Relaxed structures: amorphous SiO2/HfO2 with an oxide layer of 75% La and 25% Ce

Each slab has the added oxide between SiO2 below and HfO2 above. Learned potentials melted, quenched and relaxed it. DFT then relaxed only its middle, for up to 12 steps.

A slab (Ce2Hf24La6O109Si24), relaxed in r2SCAN:
165
Lattice="10.5 0 0 0 10.5 0 0 0 29" pbc="T T F"
O 8.038 7.598 5.013
O 9.515 9.741 5.035
O 1.297 8.131 5.098
O 1.614 5.299 5.215
O 1.598 0.231 5.263
O 8.597 4.931 5.398
O 2.584 2.646 5.512
O 6.602 9.758 5.492
Si 8.099 9.102 5.642
Si 0.568 9.525 5.596
Si 1.216 6.733 5.939
O 4.185 0.449 5.973
O 0.085 3.268 6.01
Si 1.607 3.85 6.02
Si 8.619 6.443 5.976
Si 2.69 1.112 6.095
O 10.165 6.702 6.378
Si 9.147 3.828 6.474
O 7.977 2.748 6.64
Si 5.559 10.349 6.631
O 0.426 9.484 7.222
O 7.773 6.522 7.349
O 2.138 6.81 7.274
O 8.351 9.051 7.254
O 6.371 1.012 7.378
O 2.039 4.202 7.538
O 2.243 1.185 7.665
O 9.152 0.88 7.84
Si 7.746 1.691 7.835
O 5.19 9.317 7.863
O 9.245 4.48 7.982
Si 9.56 9.828 8.01
Si 2.451 5.575 8.287
Si 8.066 5.465 8.53
O 4.051 5.562 8.532
O 6.657 4.666 8.609
Si 2.496 1.057 9.25
O 4.088 0.728 9.424
O 7.472 2.185 9.351
Si 5.324 5.174 9.433
Si 4.994 9.886 9.432
O 9.697 9.39 9.553
O 1.737 5.44 9.746
O 1.719 10.22 9.735
O 1.901 2.294 10.021
O 8.511 6.035 9.966
O 6.439 10.329 10.123
O 1.072 7.779 10.245
O 4.876 3.991 10.442
O 5.966 6.342 10.426
O 4.325 8.793 10.419
Si 0.627 9.304 10.412
Si 7.12 1.263 10.656
Si 1.598 6.477 11.019
Si 7.388 5.941 11.173
La 0.587 3.375 11.4
O 8.432 0.915 11.457
O 6.049 2.015 11.637
O 7.249 4.367 11.609
O 3.063 6.831 11.636
Si 5.813 3.595 11.697
Si 3.746 8.308 11.877
O 0.168 9.596 11.905
O 0.535 5.811 12.023
La 8.364 9.169 12.02
O 2.493 3.656 12.438
O 7.886 6.823 12.375
O 2.688 9.257 12.615
O 4.997 8.142 12.909
O 5.111 4.155 13.082
Si 3.549 3.593 13.596
O 10.331 3.424 13.743
O 6.971 9.605 13.855
O 9.613 8.348 13.96
O 10.296 0.732 14.072
La 9.734 6.003 14.108
Ce 1.04 9.275 14.104
O 3.827 2.209 14.284
Si 5.638 8.794 14.274
Si 0.076 2.187 14.743
O 3.415 4.871 14.652
O 7.515 4.955 14.722
O 1.627 7.187 14.785
Hf 5.483 5.521 14.923
O 6.073 7.436 15.11
O 4.756 9.643 15.338
O 6.821 1.631 15.557
La 8.462 10.31 15.606
O 1.425 2.028 15.651
Hf 7.651 3.332 15.896
O 9.432 2.259 15.971
Hf 2.247 5.873 16.062
O 5.639 3.994 16.167
O 0.354 5.173 16.197
La 4.62 1.552 16.286
O 0.028 9.332 16.28
O 4.348 6.116 16.717
La 5.442 8.518 17.491
O 7.345 9.842 17.576
Ce 0.743 1.691 17.707
O 7.473 3.817 17.796
O 1.986 3.918 17.815
O 1.762 6.884 17.848
O 1.839 10.21 17.931
O 6.79 6.626 17.992
O 9.676 6.959 17.988
Hf 5.618 4.919 18.143
Hf 0.226 8.785 18.214
O 4.511 0.241 18.267
Hf 0.236 5.194 18.33
O 9.75 0.293 18.449
O 4.635 3.102 18.489
O 9.998 3.229 18.618
O 4.042 8.425 19.353
Hf 7.983 10.259 19.438
Hf 3.035 3.598 19.483
O 4.117 5.424 19.454
Hf 8.155 6.96 19.463
Hf 3.079 10.263 19.465
Hf 8.231 3.499 19.614
Hf 2.816 6.941 19.603
O 9.302 8.688 19.691
O 2.102 1.714 19.767
O 9.304 5.278 19.809
O 7.325 1.661 19.948
O 6.774 4.984 19.997
O 1.548 5.204 20.009
O 1.54 8.632 19.98
O 6.811 8.638 19.998
O 2.8 3.407 21.656
O 8.053 3.407 21.66
O 2.803 6.907 21.653
O 8.055 6.906 21.658
O 2.803 10.407 21.654
O 8.053 10.407 21.658
O 5.523 3.405 21.85
O 0.274 6.908 21.85
O 5.527 6.906 21.849
O 0.274 10.407 21.846
O 0.273 3.408 21.851
O 5.525 10.407 21.85
Hf 1.389 1.658 22.137
Hf 6.64 1.657 22.142
Hf 1.388 5.159 22.137
Hf 6.639 5.155 22.141
Hf 1.39 8.657 22.135
Hf 6.641 8.657 22.14
Hf 4.052 3.405 23.241
Hf 9.303 3.406 23.244
Hf 4.053 6.906 23.237
Hf 9.304 6.907 23.243
Hf 4.053 10.405 23.24
Hf 9.306 10.406 23.241
O 2.757 1.659 23.612
O 8.009 1.659 23.617
O 2.756 5.161 23.611
O 8.007 5.158 23.616
O 2.758 8.66 23.61
O 8.009 8.659 23.615
O 5.2 1.656 23.667
O 10.451 1.655 23.664
O 5.198 5.155 23.663
O 10.45 5.157 23.665
O 5.2 8.655 23.663
O 10.451 8.657 23.663

A slab (Ce2Hf24La6O109Si24), relaxed in r2SCAN:
165
Lattice="10.5 0 0 0 10.5 0 0 0 30" pbc="T T F"
O 3.55 8.438 5.412
O 6.117 7.909 5.473
O 8.722 7.001 5.644
O 0.806 8.001 5.606
O 2.307 5.9 5.853
Si 2.321 7.546 6.034
O 5.354 0.035 6.071
O 6.654 5.325 6.114
Si 4.986 8.916 6.098
Si 7.18 6.887 6.204
O 6.625 2.439 6.475
Si 10.06 7.42 6.51
O 7.717 10.283 6.939
Si 6.469 0.862 6.996
O 0.992 3.598 7.047
Si 6.401 3.985 7.056
Si 1.484 5.181 7.101
O 0.138 6.085 7.271
O 4.889 4.062 7.626
O 2.421 7.739 7.649
O 9.618 8.591 7.562
O 7.299 7.582 7.689
O 4.834 8.659 7.704
Si 8.091 9.01 7.927
O 7.447 4.266 8.256
O 2.571 5.163 8.327
Si 1.266 2.675 8.382
O 0.709 1.144 8.494
Si 3.432 8.661 8.499
O 2.777 10.134 8.491
O 6.251 1.048 8.62
O 2.889 2.609 8.573
Si 3.678 4.028 8.693
Si 1.513 0.052 9.407
O 7.958 9.197 9.526
O 0.73 3.529 9.645
O 9.305 5.136 9.57
Si 7.729 5.068 9.68
O 0.706 9.199 9.806
O 3.517 7.9 9.93
O 7.294 6.617 9.967
O 4.376 4.512 10.051
Si 5.925 0.939 10.235
O 0.911 6.339 10.169
O 4.547 1.813 10.414
Si 0.143 4.867 10.4
Si 7.941 7.953 10.61
Si 0.517 7.824 10.689
O 5.382 9.954 10.722
O 2.019 0.786 10.787
O 7.225 4.343 11.045
O 9.476 7.801 11.163
O 7.007 1.407 11.329
Si 3.257 1.718 11.38
Si 3.211 7.458 11.453
O 2.748 3.259 11.638
Si 3.85 4.448 11.573
O 10.406 4.451 11.896
O 3.252 5.912 11.878
O 1.7 8.043 11.854
O 7.032 8.347 11.861
Si 5.647 9.134 12.114
O 4.272 8.255 12.37
O 5.083 4.043 12.542
La 9.42 2.513 12.636
Si 6.657 4.618 12.584
O 3.654 1.102 12.794
O 6.688 6.045 13.254
O 10.454 0.488 13.427
O 7.41 3.49 13.468
O 5.849 9.852 13.526
Ce 5.971 1.54 13.59
La 1.981 10.002 13.624
O 8.034 1.175 14.416
O 10.018 3.727 14.591
Hf 9.404 10.271 15.083
O 3.169 0.333 15.362
O 5.647 2.405 15.388
O 2.168 4.683 15.433
La 6.708 7.072 15.353
O 8.573 8.505 15.539
O 0.73 9.348 15.495
Si 0.64 4.055 15.696
O 3.077 7.228 15.74
La 8.032 3.087 16.087
O 1.005 2.567 16.291
Si 3.022 5.774 16.42
La 3.492 2.514 16.458
O 7.039 5.088 16.582
O 4.447 5.039 16.685
O 10.479 5.15 16.737
O 9.464 0.764 16.79
Ce 3.402 9.331 16.837
O 5.481 8.33 16.943
La 10.45 7.811 17.147
O 4.525 0.766 17.559
O 2.266 5.714 17.901
Hf 0.286 1.534 18.096
O 2.114 8.17 18.1
O 1.833 0.252 18.24
O 6.973 2.975 18.346
O 9.581 3.277 18.282
Hf 5.936 4.947 18.322
O 7.328 6.692 18.544
O 1.734 3.051 18.599
Hf 0.483 4.731 18.779
O 6.737 10.182 18.782
O 4.537 3.388 18.864
Hf 5.912 8.225 18.888
Hf 5.65 1.465 18.998
O 0.032 6.646 19.146
O 4.705 6.449 19.194
O 9.236 8.679 19.243
O 4.131 8.972 19.44
Hf 2.738 6.937 19.615
O 9.493 1.208 19.691
Hf 8.323 3.173 19.988
Hf 2.987 3.026 20.141
Hf 8.649 6.73 20.069
Hf 2.656 10.23 20.066
Hf 8.277 10.165 20.084
O 4.143 1.256 20.274
O 6.968 4.781 20.322
O 9.543 4.785 20.309
O 2.01 4.975 20.401
O 1.663 1.479 20.618
O 7.049 1.519 20.59
O 7.112 8.334 20.614
O 1.768 8.481 20.619
O 2.965 3.191 22.201
O 8.214 3.188 22.2
O 2.966 6.68 22.2
O 8.214 6.685 22.199
O 2.968 10.181 22.195
O 8.22 10.183 22.199
O 0.435 3.184 22.39
O 5.686 3.185 22.394
O 0.436 6.683 22.391
O 5.687 6.683 22.396
O 0.44 10.184 22.398
O 5.691 10.182 22.388
Hf 1.552 1.435 22.68
Hf 6.804 1.435 22.676
Hf 1.555 4.934 22.682
Hf 6.804 4.934 22.682
Hf 1.555 8.432 22.678
Hf 6.807 8.433 22.681
Hf 4.217 3.184 23.786
Hf 9.466 3.184 23.784
Hf 4.218 6.682 23.787
Hf 9.469 6.683 23.785
Hf 4.22 10.181 23.779
Hf 9.467 10.183 23.787
O 2.924 8.434 24.15
O 0.111 1.435 24.209
O 2.921 1.436 24.151
O 5.362 1.431 24.201
O 8.168 1.437 24.152
O 0.115 4.931 24.208
O 2.922 4.941 24.16
O 5.366 4.93 24.211
O 8.172 4.941 24.157
O 0.117 8.431 24.207
O 5.367 8.435 24.208
O 8.175 8.436 24.157

A slab (Ce2Hf24La6O109Si24), relaxed in r2SCAN:
165
Lattice="10.5 0 0 0 10.5 0 0 0 30" pbc="T T F"
O 10.174 3.996 5.453
O 0.719 6.55 5.521
O 10.313 9.225 5.613
O 9.475 1.37 5.844
O 7.575 3.194 5.755
O 2.319 4.42 5.831
O 6.128 1.006 5.931
O 4.923 3.544 6.105
Si 0.816 5 6.085
Si 9.132 2.937 6.161
Si 0.765 8.012 6.224
O 2.261 8.677 6.284
Si 6.217 2.586 6.432
O 4.152 6.164 6.373
Si 10.264 0.127 6.497
O 5.412 8.695 6.507
Si 3.755 4.588 6.604
O 3.888 0.28 6.684
O 1.303 0.606 6.713
Si 5.433 10.312 6.825
Si 2.505 10.096 7.086
Si 4.936 7.294 7.25
O 0.504 5.069 7.683
O 6.242 6.45 7.697
O 9.269 3.171 7.765
O 0.287 7.834 7.769
O 9.679 10.195 7.96
O 6.409 2.52 8.057
O 8.171 8.088 8.118
O 3.454 4.271 8.168
O 6.099 10.469 8.308
Si 9.619 8.668 8.518
Si 9.75 4.507 8.55
O 4.032 7.667 8.554
O 8.523 5.543 8.677
Si 7.463 6.754 8.69
O 2.544 9.824 8.678
Si 6.594 1.3 9.118
Si 3.393 8.799 9.55
Si 3.503 4.429 9.753
O 10.421 3.877 9.94
O 7.825 1.109 10.134
O 5.276 1.579 10.105
O 9.753 8.524 10.089
O 2.637 3.125 10.188
O 6.793 6.71 10.208
O 2.597 5.667 10.258
O 4.981 4.682 10.428
O 4.441 9.593 10.472
O 2.312 8.148 10.556
Si 1.139 3.2 10.821
Si 4.791 0.488 11.199
Si 5.695 5.981 11.207
O 0.956 1.674 11.409
Si 2.841 6.822 11.369
O 4.442 6.969 11.566
Si 7.55 1.091 11.776
O 6.149 0.256 12.082
O 3.521 1.042 12.082
O 1.356 4.148 12.102
La 0.007 8.055 12.07
O 7.436 2.549 12.387
O 8.802 0.255 12.452
Si 1.914 0.974 12.551
O 6.319 5.598 12.643
O 1.908 6.809 12.641
O 1.445 9.983 12.941
O 9.968 5.834 13.083
Si 0.657 4.783 13.407
La 8.074 4.33 13.606
O 1.927 1.878 13.92
Si 8.959 10.451 14.047
O 10.299 3.521 14.083
La 3.852 3.154 14.217
O 9.625 8.974 14.18
O 1.887 4.904 14.456
O 5.615 8.663 14.555
O 7.464 0.14 14.654
O 4.876 0.918 14.895
O 9.867 0.896 15.018
Si 5.931 10.159 15.081
Hf 5.806 6.741 15.241
Ce 1.183 9.293 15.229
O 4.468 5.243 15.257
O 7.582 5.911 15.566
Hf 0.697 2.537 15.657
O 7.946 3.294 15.83
O 2.144 7.5 15.814
O 2.601 3.131 16.21
O 1.653 0.551 16.377
Ce 2.399 5.529 16.498
O 0.071 4.526 16.589
O 6.157 10.2 16.698
La 7.951 1.287 16.989
Hf 8.651 4.786 16.981
O 5.482 7.221 17.05
O 0.149 9.041 17.113
La 4.245 0.896 17.401
O 10.232 2.038 17.557
Hf 0.6 0.341 18.22
O 8.687 6.465 18.36
O 8.187 3.434 18.507
O 3.41 6.03 18.529
O 4.068 9.261 18.634
O 8.971 10.052 18.637
O 2.462 0.788 18.774
O 4.165 2.8 18.782
Hf 10.057 8.019 18.798
O 0.912 6.66 18.941
Hf 4.935 7.429 18.902
O 6.479 0.937 19.136
O 6.047 5.63 19.61
O 0.981 9.31 19.639
Hf 9.735 2.986 19.863
O 1.094 4.138 19.896
O 6.575 8.246 19.857
O 0.684 1.619 20.031
Hf 2.537 2.6 20.071
La 5.984 3.212 20.061
Hf 7.607 10.113 20.079
Hf 2.259 5.898 20.169
Hf 7.74 6.405 20.187
Hf 2.844 9.737 20.161
O 3.467 7.785 20.646
O 9.02 8.053 20.615
O 8.7 1.303 20.69
O 8.808 4.64 20.724
O 3.706 1.023 20.818
O 3.59 4.395 20.752
O 2.331 2.809 22.331
O 7.582 2.812 22.336
O 2.323 6.295 22.334
O 7.572 6.296 22.336
O 2.33 9.799 22.333
O 7.582 9.799 22.334
O 4.856 2.805 22.529
O 10.105 2.801 22.526
O 4.848 6.304 22.535
O 10.099 6.298 22.531
O 4.852 9.8 22.53
O 10.106 9.796 22.523
Hf 8.992 1.048 22.816
Hf 3.741 1.054 22.818
Hf 8.982 4.548 22.822
Hf 3.735 4.552 22.821
Hf 8.987 8.047 22.819
Hf 3.735 8.051 22.822
Hf 1.073 2.8 23.914
Hf 6.324 2.804 23.919
Hf 1.068 6.296 23.918
Hf 6.319 6.301 23.922
Hf 1.072 9.796 23.914
Hf 6.322 9.801 23.916
O 10.425 1.046 24.341
O 2.363 1.052 24.282
O 5.175 1.052 24.344
O 7.615 1.053 24.283
O 2.359 4.55 24.292
O 10.418 4.548 24.348
O 7.609 4.552 24.297
O 2.36 8.049 24.289
O 7.612 8.049 24.287
O 10.421 8.049 24.346
O 5.168 4.552 24.35
O 5.171 8.056 24.352

A slab (Ce2Hf24La6O109Si24), relaxed in r2SCAN:
165
Lattice="10.5 0 0 0 10.5 0 0 0 30" pbc="T T F"
O 3.506 0.895 5.423
O 6.03 0.002 5.551
O 0.724 1.404 5.574
O 8.492 1.073 5.651
O 3.828 8.836 5.862
Si 4.524 10.298 6.087
Si 2.151 1.126 6.306
Si 9.848 1.529 6.431
O 1.508 7.546 6.424
Si 7.138 0.727 6.496
O 4.62 3.964 6.536
O 7.426 4.479 6.48
O 1.972 4.996 6.632
O 9.909 5.659 6.714
O 9.697 3.078 6.837
Si 2.565 8.672 6.907
O 1.912 10.171 7.028
O 6.497 2.115 7.067
Si 6.124 3.7 7.138
Si 0.924 6.165 7.098
O 2.488 2.455 7.202
Si 3.104 3.962 7.203
Si 8.919 4.444 7.185
O 4.598 0.019 7.724
O 9.974 0.565 7.744
O 7.571 10.186 7.68
O 3.237 8.404 8.381
Si 8.942 10.105 8.562
O 6.092 4.233 8.682
O 3.309 4.565 8.668
O 0.801 6.593 8.667
O 8.658 4.427 8.804
O 9.435 8.549 8.796
Si 4.135 9.627 9.009
Si 10.486 7.664 9.648
Si 7.328 4.206 9.708
O 5.453 9.142 9.882
O 8.992 0.116 10.109
Si 3.342 4.633 10.332
O 3.479 10.356 10.332
O 0.722 8.98 10.365
O 7.342 2.757 10.46
O 9.806 6.727 10.726
O 7.224 5.375 10.837
O 2.471 5.883 10.863
O 4.799 4.811 11.008
Si 10.145 9.996 11.088
O 2.71 3.35 11.198
Si 4.623 9.564 11.26
La 0.239 4.891 11.453
O 0.363 0.766 11.782
O 4.068 8.194 11.856
Si 7.785 2.724 12.041
Si 6.06 5.109 11.967
O 9.228 3.354 12.168
O 9.478 9.089 12.277
O 5.342 10.481 12.36
O 6.687 3.78 12.742
O 7.489 1.331 12.841
Si 2.74 3.31 12.926
O 1.055 7.362 12.901
Ce 3.139 6.74 12.957
O 5.698 6.188 13.095
Si 0.759 0.978 13.335
O 2.131 1.831 13.347
O 1.741 4.571 13.272
Si 10.479 8.449 13.388
Si 6.383 0.336 13.541
O 4.138 3.616 13.626
O 0.711 9.909 13.967
O 10.163 1.838 14.179
O 3.331 8.577 14.336
O 6.926 9.546 14.367
O 9.691 7.785 14.647
O 5.769 1.098 14.862
La 6.486 7.359 15.03
La 6.036 3.486 15.127
O 3.736 6.473 15.542
O 7.482 5.486 15.577
Si 9.691 1.823 15.73
O 8.556 0.649 15.865
Si 3.336 8.096 15.859
La 9.725 5.492 16.199
O 9.009 3.149 16.344
La 10.24 9.419 16.269
Hf 6.738 0.062 16.48
O 1.335 4.527 16.549
O 0.452 1.245 16.559
O 1.887 8.199 16.643
O 4.453 3.804 16.694
O 4.7 8.562 16.682
O 7.907 8.826 16.913
Hf 3.088 5.165 16.95
O 6.668 1.966 17.259
O 9.986 7.136 17.978
La 1.126 2.677 18.371
O 3.154 6.706 18.409
O 3.202 1.45 18.513
Hf 8.119 3.002 18.532
O 9.727 4.39 18.497
O 6.098 9.938 18.464
O 6.59 4.41 18.618
O 6.576 7.184 18.699
O 10.24 9.444 18.676
Ce 4.867 2.759 18.819
O 3.009 4.171 18.767
Hf 1.374 8.053 18.846
Hf 8.371 8.15 18.828
O 3.001 9.262 18.83
Hf 4.772 8.177 18.878
O 9.494 1.625 19.084
O 6.967 1.955 19.805
Hf 3 0.24 20.207
Hf 6.571 5.597 20.212
O 1.227 6.575 20.15
Hf 6.362 0.204 20.328
Hf 10.166 0.174 20.28
O 1.298 1.291 20.343
Hf 10.015 5.303 20.262
Hf 3.047 5.449 20.285
O 4.745 6.654 20.348
O 8.452 6.686 20.277
O 8.227 9.549 20.485
O 4.667 1.318 20.581
O 1.194 4.12 20.714
O 8.286 4.117 20.672
O 4.789 4.158 20.693
O 1.246 9.24 20.69
O 4.808 9.264 20.68
O 2.996 5.225 22.358
O 6.5 5.224 22.354
O 10.011 5.224 22.358
O 3.005 10.473 22.366
O 6.508 10.474 22.367
O 10.009 10.475 22.362
O 3.007 2.697 22.559
O 6.512 2.699 22.556
O 10.01 2.698 22.561
O 3.003 7.949 22.559
O 6.505 7.948 22.55
O 10.004 7.949 22.553
Hf 1.258 3.815 22.846
Hf 4.758 3.814 22.84
Hf 8.261 3.813 22.843
Hf 1.254 9.066 22.847
Hf 4.755 9.066 22.85
Hf 8.256 9.066 22.846
Hf 3.009 1.228 23.949
Hf 6.51 1.231 23.949
Hf 10.01 1.226 23.95
Hf 3.001 6.476 23.944
Hf 6.503 6.478 23.939
Hf 10.004 6.48 23.943
O 1.254 5.186 24.32
O 4.751 5.185 24.309
O 8.254 5.187 24.31
O 1.256 10.435 24.321
O 4.758 10.435 24.323
O 8.263 10.435 24.319
O 1.26 2.377 24.377
O 4.761 2.378 24.369
O 8.259 2.378 24.376
O 1.25 7.628 24.373
O 4.756 7.625 24.371
O 8.251 7.628 24.37

A slab (Ce2Hf24La6O109Si24), relaxed in r2SCAN:
165
Lattice="10.5 0 0 0 10.5 0 0 0 29" pbc="T T F"
O 4.682 3.587 5.009
O 3.889 1.062 5.094
O 7.399 4.626 5.121
O 5.248 6.187 5.087
O 4.439 8.883 5.184
O 2.062 2.992 5.446
O 0.279 1.008 5.526
Si 5.783 4.693 5.505
Si 3.622 2.554 5.732
O 9.86 3.636 5.697
O 8.658 9.953 5.782
O 9.553 6.292 5.856
Si 5.192 7.603 5.882
Si 4.602 10.347 5.891
Si 0.587 2.57 6.018
Si 8.778 4.847 6.022
O 6.201 0.14 6.058
O 6.732 8.081 6.159
O 0.325 8.695 6.293
Si 10.162 10.208 6.323
Si 7.301 9.563 6.561
Si 10.303 7.266 6.947
O 5.727 4.439 7.097
O 4.367 7.405 7.252
O 3.867 2.398 7.352
O 4.069 10.345 7.436
O 0.714 2.523 7.634
O 8.222 4.952 7.569
O 1.017 6.368 7.563
O 10.142 0.188 7.877
O 9.318 7.638 8.191
O 7.586 9.566 8.164
Si 6.739 4.906 8.255
Si 4.22 1.172 8.378
Si 10.347 1.604 8.645
Si 4.479 6.776 8.725
O 8.934 2.33 8.853
O 5.939 6.102 8.925
O 5.63 1.318 9.106
O 3.176 5.921 9.056
Si 1.575 6.268 9.096
Si 8.473 8.628 9.165
O 3.093 1.007 9.536
O 6.976 3.879 9.52
O 1.389 7.818 9.587
O 4.702 8.05 9.755
O 0.886 5.149 10.013
O 0.564 1.584 10.068
Si 8.163 2.951 10.136
O 9.626 9.347 10.105
O 7.405 8.006 10.207
Si 0.561 8.72 10.625
Si 1.957 0.969 10.682
Si 6.004 1.053 10.652
O 7.541 1.575 10.847
Si 5.906 8.357 10.824
O 1.537 9.943 11.086
O 5.987 9.998 11.072
O 9.095 3.632 11.247
O 5.107 1.94 11.653
Ce 0.713 3.933 11.815
O 0.115 7.767 11.837
O 2.207 1.956 11.902
O 5.618 7.629 12.209
O 2.335 6.244 12.357
Si 1.046 7.005 12.948
La 8.508 0.328 13.145
Si 5.256 2.019 13.279
O 10.18 1.407 13.357
O 6.874 2.326 13.529
La 4.359 6.247 13.581
O 1.382 3.723 13.707
O 0.143 5.904 13.706
O 4.8 0.628 13.825
O 1.452 8.278 13.894
O 4.376 3.167 13.973
La 1.922 1.457 14.321
O 9.458 8.88 14.771
Hf 7.43 3.712 14.906
O 6.061 5.062 14.977
Si 0.581 8.719 15.194
O 9.255 4.189 15.402
Hf 0.749 4.717 15.405
O 4.014 7.725 15.393
O 7.628 0.012 15.54
O 3.005 5.136 15.467
La 5.09 9.771 15.613
O 6.924 8.127 15.714
O 1.063 10.148 15.688
Si 8.255 9.036 15.907
O 1.084 2.886 16.037
Hf 4.396 3.711 16.07
O 0.702 7.406 16.164
O 3.842 1.749 16.314
O 6.437 2.729 16.274
Ce 3.226 6.756 17.19
O 8.921 8.437 17.319
O 5.068 5.198 17.534
La 10.377 1.718 17.575
O 1.256 5.404 17.573
La 6.845 6.721 17.617
O 5.287 0.167 17.826
O 3.196 3.651 17.829
O 8.54 0.337 17.893
Hf 6.94 1.54 17.904
O 8.934 5.737 17.94
O 1.861 0.626 18.135
Hf -0.001 7.022 18.11
O 4.779 8.052 18.123
O 8.246 2.946 18.329
Hf 3.607 1.622 18.386
O 1.957 8.032 18.427
O 5.497 2.529 18.869
O 0.131 3.239 19.289
Hf 1.804 4.308 19.396
O 7.08 8.3 19.429
Hf 8.667 9.576 19.433
Hf 4.922 4.318 19.465
Hf 8.893 4.427 19.451
Hf 5.383 9.43 19.464
Hf 1.541 9.691 19.492
O 10.303 8.392 19.569
O 6.864 5.204 19.79
O 6.918 0.368 19.891
O 10.384 0.36 19.91
O 0.071 5.711 19.921
O 3.388 5.66 19.853
O 3.534 10.485 19.895
O 3.244 2.897 20.024
O 1.68 4.42 21.567
O 5.179 4.419 21.566
O 8.674 4.421 21.569
O 1.689 9.67 21.563
O 5.191 9.669 21.568
O 8.685 9.671 21.564
O 1.682 1.699 21.757
O 5.184 1.698 21.764
O 8.682 1.702 21.761
O 1.683 6.948 21.761
O 5.186 6.949 21.763
O 8.684 6.949 21.762
Hf 3.433 0.585 22.047
Hf 6.933 0.585 22.05
Hf 10.432 0.586 22.043
Hf 3.433 5.835 22.048
Hf 10.432 5.835 22.05
Hf 6.933 5.834 22.051
Hf 1.686 8.423 23.149
Hf 1.68 3.171 23.15
Hf 5.18 3.173 23.152
Hf 8.68 3.171 23.154
Hf 5.188 8.422 23.153
Hf 8.687 8.422 23.151
O 3.428 4.47 23.524
O 6.923 4.467 23.527
O 10.425 4.467 23.523
O 3.438 9.721 23.524
O 6.939 9.718 23.526
O 10.436 9.718 23.516
O 3.428 2.027 23.573
O 6.931 2.024 23.578
O 10.432 2.024 23.574
O 3.435 7.279 23.573
O 6.937 7.275 23.578
O 10.437 7.276 23.577

A slab (Ce2Hf24La6O109Si24), relaxed in r2SCAN:
165
Lattice="10.5 0 0 0 10.5 0 0 0 30" pbc="T T F"
O 6.337 0.711 5.546
O 6.951 3.549 5.476
O 4.456 2.57 5.847
O 8.089 6.135 5.802
O 9.718 8.455 5.859
Si 6.037 2.273 5.988
O 7.079 8.586 6.028
O 1.895 8.942 6.01
O 0.237 0.528 6.153
Si 7.242 4.876 6.449
Si 8.378 7.651 6.394
O 2.039 2.406 6.483
O 3.613 6.975 6.538
Si 0.393 9.435 6.452
O 4.548 9.423 6.518
Si 6.135 9.835 6.468
O 5.799 5.492 6.842
Si 3.227 8.515 6.865
O 9.952 2.892 6.974
Si 0.662 1.818 7.059
Si 3.451 2.865 7.102
O 3.433 4.455 7.385
Si 4.321 5.8 7.408
O 6.229 2.314 7.585
O 8.01 4.345 7.793
O 8.595 7.397 7.981
O 6.647 10.227 7.965
O 0.296 9.447 8.065
Si 8.977 3.139 8.257
O 2.76 8.645 8.439
O 3.767 2.085 8.52
Si 6.831 1.205 8.586
O 0.946 1.65 8.67
O 8.358 1.677 8.688
O 4.397 6.359 8.905
Si 1.286 8.733 9.127
O 0.512 7.299 9.303
Si 9.347 7.119 9.439
O 9.864 3.444 9.547
O 5.957 1.488 9.925
Si 4.59 2.407 9.877
Si 0.718 2.647 9.938
O 4.927 3.981 10.087
Si 4.936 5.615 10.269
O 9.329 5.729 10.279
O 1.781 3.725 10.398
O 8.368 8.009 10.445
O 6.485 6.074 10.473
O 1.415 9.504 10.549
O 3.636 1.89 11.057
O 0.473 1.562 11.153
Si 7.346 7.124 11.393
O 3.956 6.077 11.454
Si 0.926 0.08 11.716
Si 9.495 5.309 11.88
O 9.041 3.812 12.219
O 6.298 7.872 12.332
La 4.003 8.437 12.303
La 2.475 4.32 12.432
O 4.834 0.027 12.546
Si 3.711 1.129 12.502
O 8.291 6.32 12.518
O 2.299 0.263 12.587
O 0.406 5.766 12.555
O 10.181 10.194 12.607
La 9.099 1.739 13.1
O 3.789 2.395 13.5
O 1.011 3.266 13.976
O 5.174 4.899 14.069
O 2.802 7.773 14.081
O 6.993 1.122 14.22
La 6.647 6.667 14.593
La 0.67 7.037 14.749
O 5.838 9.007 14.767
Ce 5.41 3.091 14.924
Si 6.315 10.498 15.191
O 9.853 1.839 15.397
Si 0.361 3.156 15.432
O 10.044 8.979 15.357
O 9.925 4.569 15.597
O 4.97 0.767 15.754
O 7.306 4.021 15.845
La 3.832 8.379 16.207
Si 8.573 4.811 16.486
O 8.244 6.404 16.523
O 7.288 10.358 16.514
O 4.038 2.866 16.607
O 5.615 6.864 16.604
O 1.874 7.026 16.627
Ce 9.561 10.367 16.63
O 1.305 3.126 16.711
O 2.908 0.047 16.87
Si 3.988 1.299 17.08
O 8.733 4.324 18.034
O 0.173 0.956 18.217
Hf 6.843 6.999 18.213
O 5.279 1.233 18.256
O 3.162 5.207 18.339
O 8.189 8.689 18.282
O 8.068 1.524 18.447
O 0.416 8.691 18.409
O 5.613 8.725 18.378
O 2.849 1.667 18.538
Hf 1.952 3.587 18.532
O 0.612 5.174 18.481
O 2.981 8.552 18.511
O 6.107 5.027 18.587
Hf 1.823 6.826 18.662
Hf 6.961 10.283 18.74
Hf 1.847 10.268 18.789
Hf 7.146 3.278 18.858
O 8.528 6.619 19.644
Hf 9.661 1.472 19.947
Hf 9.73 5.024 19.903
Hf 4.498 5.158 19.913
Hf 9.571 8.45 19.89
Hf 4.397 8.549 20.023
Hf 4.286 1.617 20.075
O 0.589 3.175 20.167
O 3.353 3.453 20.173
O 3.281 6.803 20.24
O 8.522 10.252 20.173
O 8.51 3.335 20.293
O 5.83 6.935 20.282
O 3.267 10.332 20.263
O 5.837 3.13 20.383
O 0.496 6.857 20.394
O 5.812 10.36 20.435
O 0.583 10.383 20.457
O 4.686 1.564 22.068
O 9.937 1.564 22.061
O 4.687 5.064 22.068
O 9.937 5.065 22.062
O 4.688 8.563 22.067
O 9.938 8.563 22.063
O 1.965 1.559 22.263
O 7.213 1.559 22.263
O 1.965 5.059 22.261
O 7.213 5.06 22.262
O 1.966 8.559 22.259
O 7.215 8.558 22.263
Hf 0.852 3.309 22.546
Hf 0.852 6.809 22.545
Hf 0.853 10.309 22.547
Hf 6.101 3.309 22.552
Hf 6.101 6.809 22.552
Hf 6.102 10.308 22.552
Hf 8.69 1.559 23.647
Hf 8.689 5.059 23.648
Hf 8.69 8.557 23.649
Hf 3.438 1.558 23.652
Hf 3.437 5.059 23.652
Hf 3.437 8.558 23.651
O 4.733 3.311 24.026
O 9.984 3.31 24.018
O 4.733 6.812 24.026
O 9.985 6.812 24.02
O 4.733 10.311 24.024
O 9.984 10.313 24.019
O 2.292 3.31 24.074
O 7.544 3.309 24.074
O 2.292 6.809 24.073
O 7.544 6.808 24.076
O 2.293 10.309 24.074
O 7.545 10.309 24.075
